Relaxed structures from a DFT study of the step O-H* + O-SiH3* → (O)2SiH2* + H2 (earlier: SiH3(NiPr2) binds at O-H and loses NiPr2 as HNiPr2) on amorphous SiO2 with 4.1 OH per nm²

They can include metastable forms, forms that only their symmetry keeps from distorting, and reference structures, such as a clean host or a free molecule. Many lattices were held, and may come from another functional. Learned potentials proposed many of the starting structures, and made any amorphous part.

A slab (14 H, 60 O and 30 Si atoms), relaxed in r2SCAN+rVV10 with the first 34 atoms held:
104
Lattice="12.0481 0 0 -0.1842 12.0409 0 0 0 21" pbc="T T F"
H 6.495 8.504 4.75
H 5.891 4.253 4.939
H 1.397 2.37 4.971
H 11.44 11.547 4.986
O 0.269 11.591 5.368
O 0.771 2.226 5.683
O 8.161 3.645 5.842
H 10.633 4.226 5.962
Si 6.606 3.958 6.186
Si 6.571 8.685 6.199
Si 0.771 0.764 6.404
O 7.192 10.182 6.494
H 2.94 4.14 6.634
Si 9.444 3.98 6.777
O 7.549 7.546 6.842
O 5.076 8.57 6.836
O 5.941 2.668 6.897
O 2.237 0.405 6.96
O 6.488 5.182 7.231
O 9.145 0.083 7.454
O 11.695 0.874 7.534
O 9.067 5.368 7.56
O 3.884 10.753 7.625
O 9.703 2.679 7.701
Si 7.654 6.183 7.718
Si 7.948 10.878 7.75
Si 3.326 0.06 8.097
Si 10.2 1.178 8.051
Si 4.285 9.267 8.062
O 8.806 9.659 8.397
O 2.968 8.441 8.585
O 6.863 11.426 8.851
O 5.329 9.28 9.312
O 2.308 11.819 9.435
Si 3.011 4.292 8.08
O 2.999 5.889 8.212
O 4.472 1.165 8.411
Si 5.366 2.517 8.42
O 4.382 3.749 8.74
O 1.803 3.584 8.902
O 7.319 6.418 9.287
Si 2.85 7.021 9.323
O 6.53 2.627 9.56
O 10.351 1.089 9.653
O 1.406 6.798 10.033
Si 9.202 9.471 9.963
O 10.695 9.983 10.233
O 11.73 3.27 10.315
O 4.136 7.026 10.325
Si 1.299 3.307 10.421
O 9.047 3.177 10.529
O 9.002 7.958 10.464
Si 7.111 11.488 10.455
Si 10.453 2.351 10.674
Si 7.653 7.086 10.714
Si 4.959 8.402 10.66
O 7.963 0.862 10.791
Si 7.611 2.436 10.761
Si 2.014 0.281 10.893
O 8.188 10.364 10.852
O 1.954 1.915 10.973
O 0.337 11.782 11.121
O 6.407 8.003 11.24
O 1.697 4.575 11.388
Si 1.18 6.122 11.495
Si 11.436 10.562 11.546
O 5.867 11.315 11.474
O 3.961 9.255 11.596
O 7.934 6.054 11.922
O 2.771 11.626 12.019
O 11.711 6.142 12.095
O 0.245 9.303 12.093
O 10.72 1.811 12.166
O 7.136 2.768 12.273
O 1.967 7.162 12.479
O 10.364 11.199 12.606
Si 3.374 10.278 12.707
Si 1.18 8.456 13.117
Si 5.957 11.279 13.127
Si 10.301 0.657 13.224
H 8.03 10.433 13.274
Si 8.229 6.483 13.474
O 9.704 7.189 13.497
O 8.751 0.941 13.569
Si 7.389 1.855 13.621
Si 11.198 6.619 13.581
O 2.287 9.5 13.635
O 7.141 10.269 13.613
O 6.228 0.735 13.69
O 4.58 10.672 13.687
H 7.039 8.376 13.881
H 0.927 3.559 14.11
O 7.112 7.434 14.109
O 0.149 7.77 14.172
O 8.33 5.135 14.387
O 11.236 0.706 14.541
O 11.187 5.335 14.58
H 9.222 4.986 14.731
H 7.526 3.711 14.806
O 7.333 2.761 14.933
H 11.088 1.399 15.188
Si 0.21 4.243 15.206
H 11.437 3.268 15.966
H 1.152 4.921 16.118

A slab (14 H, 60 O and 30 Si atoms), relaxed in rev-vdW-DF2 with the first 34 atoms held:
104
Lattice="12.0481 0 0 -0.1842 12.0409 0 0 0 21" pbc="T T F"
H 6.495 8.504 4.75
H 5.891 4.253 4.939
H 1.397 2.37 4.971
H 11.44 11.547 4.986
O 0.269 11.591 5.368
O 0.771 2.226 5.683
O 8.161 3.645 5.842
H 10.633 4.226 5.962
Si 6.606 3.958 6.186
Si 6.571 8.685 6.199
Si 0.771 0.764 6.404
O 7.192 10.182 6.494
H 2.94 4.14 6.634
Si 9.444 3.98 6.777
O 7.549 7.546 6.842
O 5.076 8.57 6.836
O 5.941 2.668 6.897
O 2.237 0.405 6.96
O 6.488 5.182 7.231
O 9.145 0.083 7.454
O 11.695 0.874 7.534
O 9.067 5.368 7.56
O 3.884 10.753 7.625
O 9.703 2.679 7.701
Si 7.654 6.183 7.718
Si 7.948 10.878 7.75
Si 3.326 0.06 8.097
Si 10.2 1.178 8.051
Si 4.285 9.267 8.062
O 8.806 9.659 8.397
O 2.968 8.441 8.585
O 6.863 11.426 8.851
O 5.329 9.28 9.312
O 2.308 11.819 9.435
Si 2.997 4.289 8.083
O 2.937 5.896 8.203
O 4.477 1.168 8.431
Si 5.368 2.531 8.437
O 4.387 3.779 8.762
O 1.791 3.552 8.904
O 7.31 6.402 9.302
Si 2.829 7.021 9.341
O 6.536 2.645 9.584
O 10.351 1.087 9.669
Si 9.217 9.458 9.969
O 1.381 6.826 10.081
O 10.72 9.98 10.238
O 11.729 3.291 10.341
O 4.141 6.997 10.331
Si 1.309 3.304 10.446
O 9.032 7.931 10.475
Si 7.112 11.482 10.47
O 9.047 3.2 10.572
Si 10.454 2.354 10.704
Si 7.662 7.067 10.738
Si 4.959 8.39 10.671
O 7.966 0.862 10.833
Si 7.604 2.448 10.806
Si 2.04 0.274 10.92
O 8.197 10.349 10.873
O 1.98 1.916 11.015
O 0.356 11.773 11.173
O 6.416 8.006 11.266
O 1.724 4.576 11.419
Si 1.179 6.122 11.549
O 5.864 11.296 11.503
O 3.937 9.23 11.614
Si 11.438 10.548 11.585
O 7.934 6.034 11.964
O 0.229 9.268 12.143
O 2.817 11.635 12.054
O 10.745 1.812 12.205
O 11.701 6.126 12.161
O 7.112 2.784 12.325
O 1.983 7.146 12.554
O 10.345 11.184 12.645
Si 3.39 10.264 12.75
Si 1.181 8.447 13.189
Si 5.987 11.256 13.169
Si 10.315 0.658 13.276
H 8.083 10.401 13.269
Si 8.208 6.48 13.533
O 8.764 0.973 13.643
O 9.688 7.211 13.563
O 7.196 10.251 13.649
O 6.224 0.72 13.748
Si 7.375 1.868 13.688
Si 11.185 6.614 13.657
O 2.285 9.515 13.702
O 4.615 10.617 13.742
H 7.028 8.388 13.946
O 7.066 7.428 14.16
H 1.092 3.708 14.276
O 0.152 7.76 14.266
O 8.329 5.127 14.46
O 11.282 0.681 14.587
O 11.154 5.318 14.665
H 9.246 4.98 14.777
H 7.511 3.729 14.891
O 7.278 2.774 15.013
H 11.166 1.393 15.236
Si 0.242 4.298 15.347
H 11.497 3.233 16.033
H 1.058 5.043 16.341

A slab (14 H, 60 O and 30 Si atoms), relaxed in PBEsol with the first 34 atoms held:
104
Lattice="12.0481 0 0 -0.1842 12.0409 0 0 0 21" pbc="T T F"
H 6.495 8.504 4.75
H 5.891 4.253 4.939
H 1.397 2.37 4.971
H 11.44 11.547 4.986
O 0.269 11.591 5.368
O 0.771 2.226 5.683
O 8.161 3.645 5.842
H 10.633 4.226 5.962
Si 6.606 3.958 6.186
Si 6.571 8.685 6.199
Si 0.771 0.764 6.404
O 7.192 10.182 6.494
H 2.94 4.14 6.634
Si 9.444 3.98 6.777
O 7.549 7.546 6.842
O 5.076 8.57 6.836
O 5.941 2.668 6.897
O 2.237 0.405 6.96
O 6.488 5.182 7.231
O 9.145 0.083 7.454
O 11.695 0.874 7.534
O 9.067 5.368 7.56
O 3.884 10.753 7.625
O 9.703 2.679 7.701
Si 7.654 6.183 7.718
Si 7.948 10.878 7.75
Si 3.326 0.06 8.097
Si 10.2 1.178 8.051
Si 4.285 9.267 8.062
O 8.806 9.659 8.397
O 2.968 8.441 8.585
O 6.863 11.426 8.851
O 5.329 9.28 9.312
O 2.308 11.819 9.435
Si 3.003 4.292 8.092
O 2.96 5.898 8.208
O 4.474 1.169 8.414
Si 5.367 2.528 8.429
O 4.39 3.773 8.762
O 1.796 3.572 8.919
O 7.321 6.4 9.3
Si 2.837 7.022 9.344
O 6.531 2.627 9.576
O 10.365 1.087 9.662
Si 9.206 9.465 9.97
O 1.392 6.806 10.079
O 11.729 3.295 10.342
O 4.135 7.008 10.343
O 10.707 9.977 10.254
O 9.048 3.196 10.545
Si 1.305 3.307 10.451
O 9.028 7.937 10.463
Si 7.114 11.483 10.468
Si 10.453 2.355 10.689
Si 7.663 7.078 10.732
Si 4.959 8.396 10.666
O 7.991 0.856 10.802
Si 7.614 2.433 10.78
Si 2.027 0.274 10.911
O 8.184 10.343 10.877
O 1.964 1.912 11.008
O 0.349 11.765 11.159
O 6.412 8.001 11.254
O 1.724 4.566 11.433
O 5.87 11.332 11.508
Si 1.198 6.117 11.553
O 3.966 9.247 11.622
Si 11.437 10.546 11.59
O 7.945 6.061 11.966
O 2.801 11.634 12.042
O 0.231 9.271 12.147
O 10.733 1.816 12.189
O 11.729 6.116 12.18
O 7.124 2.768 12.294
O 2.003 7.155 12.537
Si 3.393 10.279 12.74
O 10.363 11.183 12.66
Si 1.197 8.448 13.174
Si 5.976 11.293 13.171
Si 10.321 0.663 13.261
H 8.07 10.485 13.351
Si 8.232 6.532 13.521
O 9.722 7.233 13.542
O 8.758 0.931 13.604
Si 7.402 1.872 13.661
Si 11.209 6.627 13.659
O 2.298 9.514 13.687
O 7.166 10.272 13.658
O 4.599 10.667 13.739
O 6.229 0.75 13.764
H 7.082 8.472 13.916
O 7.118 7.51 14.139
O 0.186 7.76 14.266
O 8.34 5.19 14.465
O 11.275 0.724 14.573
H 1.309 4.028 14.594
O 11.134 5.353 14.693
H 7.603 3.777 14.797
H 9.266 5.059 14.772
O 7.374 2.817 14.954
H 11.251 1.529 15.12
Si 0.19 4.406 15.508
H 11.476 3.184 15.932
H 0.686 5.122 16.719

A slab (12 H, 60 O and 30 Si atoms), relaxed in r2SCAN+rVV10 with the first 34 atoms held:
102
Lattice="12.0481 0 0 -0.1842 12.0409 0 0 0 22" pbc="T T F"
H 6.495 8.504 4.75
H 5.891 4.253 4.939
H 1.397 2.37 4.971
H 11.44 11.547 4.986
O 0.269 11.591 5.368
O 0.771 2.226 5.683
O 8.161 3.645 5.842
H 10.633 4.226 5.962
Si 6.606 3.958 6.186
Si 6.571 8.685 6.199
Si 0.771 0.764 6.404
O 7.192 10.182 6.494
H 2.94 4.14 6.634
Si 9.444 3.98 6.777
O 7.549 7.546 6.842
O 5.076 8.57 6.836
O 5.941 2.668 6.897
O 2.237 0.405 6.96
O 6.488 5.182 7.231
O 9.145 0.083 7.454
O 11.695 0.874 7.534
O 9.067 5.368 7.56
O 3.884 10.753 7.625
O 9.703 2.679 7.701
Si 7.654 6.183 7.718
Si 7.948 10.878 7.75
Si 3.326 0.06 8.097
Si 10.2 1.178 8.051
Si 4.285 9.267 8.062
O 8.806 9.659 8.397
O 2.968 8.441 8.585
O 6.863 11.426 8.851
O 5.329 9.28 9.312
O 2.308 11.819 9.435
Si 3.011 4.298 8.082
O 3 5.894 8.216
O 4.472 1.165 8.411
Si 5.365 2.517 8.421
O 4.384 3.751 8.739
O 1.804 3.597 8.912
O 7.312 6.417 9.284
Si 2.848 7.023 9.331
O 6.528 2.624 9.566
O 10.346 1.086 9.652
Si 9.209 9.47 9.959
O 1.411 6.796 10.052
O 10.702 9.982 10.226
O 11.729 3.268 10.312
O 4.137 7.03 10.331
Si 1.298 3.315 10.429
O 9.047 3.176 10.524
O 9.004 7.955 10.451
Si 7.115 11.482 10.454
Si 10.454 2.349 10.671
Si 7.654 7.088 10.707
Si 4.961 8.405 10.663
O 7.959 0.858 10.803
Si 7.614 2.433 10.76
Si 2.017 0.288 10.893
O 8.197 10.362 10.851
O 1.959 1.922 10.972
O 0.337 11.794 11.118
O 6.41 8.003 11.243
O 1.683 4.577 11.409
Si 1.179 6.129 11.521
Si 11.445 10.565 11.538
O 5.874 11.297 11.474
O 3.966 9.261 11.599
O 7.942 6.048 11.908
O 2.779 11.636 12.017
O 11.713 6.168 12.123
O 0.273 9.316 12.071
O 10.715 1.805 12.16
O 7.154 2.766 12.282
O 1.975 7.174 12.495
O 10.362 11.19 12.596
Si 3.38 10.289 12.707
Si 1.191 8.476 13.118
Si 5.973 11.256 13.126
Si 10.326 0.65 13.224
H 8.031 10.366 13.243
Si 8.275 6.489 13.447
O 9.694 7.301 13.422
O 8.782 0.946 13.607
Si 7.412 1.836 13.616
Si 11.181 6.691 13.589
O 2.295 9.52 13.64
O 7.148 10.236 13.612
O 6.259 0.713 13.685
O 4.588 10.675 13.69
H 7.025 8.298 13.955
O 7.122 7.351 14.146
O 0.142 7.828 14.175
O 8.505 5.132 14.321
O 11.304 0.675 14.509
O 11.113 5.452 14.628
H 10.088 3.165 14.691
H 7.272 3.715 14.759
O 7.327 2.765 14.927
H 11.28 1.444 15.083
Si 9.834 4.554 15.107
H 9.641 4.663 16.561

A slab (12 H, 60 O and 30 Si atoms), relaxed in rev-vdW-DF2 with the first 34 atoms held:
102
Lattice="12.0481 0 0 -0.1842 12.0409 0 0 0 22" pbc="T T F"
H 6.495 8.504 4.75
H 5.891 4.253 4.939
H 1.397 2.37 4.971
H 11.44 11.547 4.986
O 0.269 11.591 5.368
O 0.771 2.226 5.683
O 8.161 3.645 5.842
H 10.633 4.226 5.962
Si 6.606 3.958 6.186
Si 6.571 8.685 6.199
Si 0.771 0.764 6.404
O 7.192 10.182 6.494
H 2.94 4.14 6.634
Si 9.444 3.98 6.777
O 7.549 7.546 6.842
O 5.076 8.57 6.836
O 5.941 2.668 6.897
O 2.237 0.405 6.96
O 6.488 5.182 7.231
O 9.145 0.083 7.454
O 11.695 0.874 7.534
O 9.067 5.368 7.56
O 3.884 10.753 7.625
O 9.703 2.679 7.701
Si 7.654 6.183 7.718
Si 7.948 10.878 7.75
Si 3.326 0.06 8.097
Si 10.2 1.178 8.051
Si 4.285 9.267 8.062
O 8.806 9.659 8.397
O 2.968 8.441 8.585
O 6.863 11.426 8.851
O 5.329 9.28 9.312
O 2.308 11.819 9.435
Si 2.995 4.295 8.084
O 2.94 5.901 8.203
O 4.476 1.168 8.431
Si 5.365 2.532 8.435
O 4.386 3.781 8.761
O 1.789 3.565 8.91
O 7.308 6.401 9.301
Si 2.827 7.023 9.346
O 6.534 2.641 9.582
O 10.347 1.089 9.669
Si 9.222 9.459 9.967
O 1.384 6.823 10.091
O 10.72 9.992 10.237
O 11.728 3.295 10.339
O 4.142 6.998 10.333
Si 1.308 3.315 10.453
O 9.035 7.931 10.468
Si 7.113 11.478 10.469
O 9.042 3.203 10.562
Si 10.452 2.361 10.699
Si 7.666 7.068 10.734
Si 4.96 8.391 10.672
O 7.96 0.86 10.845
Si 7.603 2.447 10.8
Si 2.041 0.283 10.918
O 8.199 10.347 10.873
O 1.986 1.925 11.01
O 0.352 11.793 11.175
O 6.419 8 11.271
O 1.718 4.581 11.433
O 5.868 11.278 11.501
Si 1.18 6.131 11.568
O 3.941 9.234 11.614
Si 11.437 10.565 11.585
O 7.946 6.025 11.955
O 2.824 11.644 12.048
O 0.239 9.291 12.133
O 10.727 1.826 12.203
O 11.705 6.144 12.183
O 7.113 2.789 12.32
O 1.986 7.168 12.558
O 10.333 11.198 12.64
Si 3.393 10.274 12.746
Si 1.184 8.47 13.189
H 8.083 10.349 13.243
Si 5.998 11.232 13.164
Si 10.319 0.673 13.28
Si 8.255 6.473 13.512
O 9.686 7.29 13.509
O 7.203 10.226 13.648
O 6.239 0.699 13.735
O 8.776 1.009 13.684
Si 7.366 1.864 13.676
Si 11.182 6.664 13.666
O 2.286 9.538 13.702
O 4.621 10.612 13.742
H 7.023 8.308 14.018
O 7.086 7.344 14.204
O 0.146 7.81 14.267
O 8.484 5.108 14.405
O 11.313 0.681 14.57
O 11.122 5.407 14.705
H 7.276 3.757 14.816
O 7.194 2.797 14.988
H 10.005 3.179 15.147
H 11.285 1.451 15.159
Si 9.8 4.637 15.316
H 9.582 5.013 16.733

A slab (12 H, 60 O and 30 Si atoms), relaxed in PBEsol with the first 34 atoms held:
102
Lattice="12.0481 0 0 -0.1842 12.0409 0 0 0 22" pbc="T T F"
H 6.495 8.504 4.75
H 5.891 4.253 4.939
H 1.397 2.37 4.971
H 11.44 11.547 4.986
O 0.269 11.591 5.368
O 0.771 2.226 5.683
O 8.161 3.645 5.842
H 10.633 4.226 5.962
Si 6.606 3.958 6.186
Si 6.571 8.685 6.199
Si 0.771 0.764 6.404
O 7.192 10.182 6.494
H 2.94 4.14 6.634
Si 9.444 3.98 6.777
O 7.549 7.546 6.842
O 5.076 8.57 6.836
O 5.941 2.668 6.897
O 2.237 0.405 6.96
O 6.488 5.182 7.231
O 9.145 0.083 7.454
O 11.695 0.874 7.534
O 9.067 5.368 7.56
O 3.884 10.753 7.625
O 9.703 2.679 7.701
Si 7.654 6.183 7.718
Si 7.948 10.878 7.75
Si 3.326 0.06 8.097
Si 10.2 1.178 8.051
Si 4.285 9.267 8.062
O 8.806 9.659 8.397
O 2.968 8.441 8.585
O 6.863 11.426 8.851
O 5.329 9.28 9.312
O 2.308 11.819 9.435
Si 3.003 4.295 8.093
O 2.964 5.901 8.207
O 4.474 1.168 8.412
Si 5.365 2.527 8.427
O 4.39 3.773 8.762
O 1.796 3.581 8.923
O 7.321 6.398 9.301
Si 2.836 7.022 9.346
O 6.532 2.621 9.571
O 10.358 1.087 9.663
Si 9.211 9.466 9.97
O 1.394 6.808 10.082
O 11.73 3.293 10.341
O 4.139 7.007 10.341
O 10.707 9.99 10.254
O 9.045 3.194 10.543
Si 1.306 3.317 10.456
O 9.028 7.938 10.46
Si 7.113 11.478 10.466
Si 10.454 2.356 10.689
Si 7.666 7.077 10.73
Si 4.959 8.396 10.667
O 7.981 0.852 10.821
Si 7.613 2.431 10.776
Si 2.03 0.282 10.911
O 8.186 10.341 10.879
O 1.972 1.921 11.004
O 0.347 11.785 11.162
O 6.413 7.996 11.259
O 1.718 4.576 11.439
O 5.868 11.308 11.5
Si 1.196 6.13 11.562
O 3.962 9.246 11.618
Si 11.433 10.566 11.591
O 7.955 6.053 11.961
O 2.809 11.641 12.038
O 0.234 9.297 12.142
O 10.724 1.823 12.19
O 11.73 6.14 12.187
O 7.112 2.777 12.286
O 2.002 7.178 12.535
Si 3.393 10.282 12.737
O 10.345 11.204 12.652
Si 1.194 8.469 13.173
H 8.058 10.389 13.242
Si 5.983 11.261 13.16
Si 10.313 0.68 13.271
Si 8.276 6.525 13.505
O 9.722 7.305 13.492
Si 7.372 1.871 13.647
O 7.177 10.243 13.642
O 6.233 0.722 13.742
O 8.763 0.993 13.651
Si 11.206 6.667 13.662
O 2.296 9.533 13.688
O 4.605 10.65 13.737
H 7.076 8.399 13.978
O 7.136 7.434 14.183
O 0.179 7.799 14.265
O 8.471 5.166 14.416
O 11.277 0.72 14.576
H 7.359 3.793 14.732
O 11.122 5.421 14.707
O 7.236 2.838 14.933
H 9.977 3.194 15.074
H 11.203 1.499 15.152
Si 9.79 4.656 15.294
H 9.588 4.986 16.731
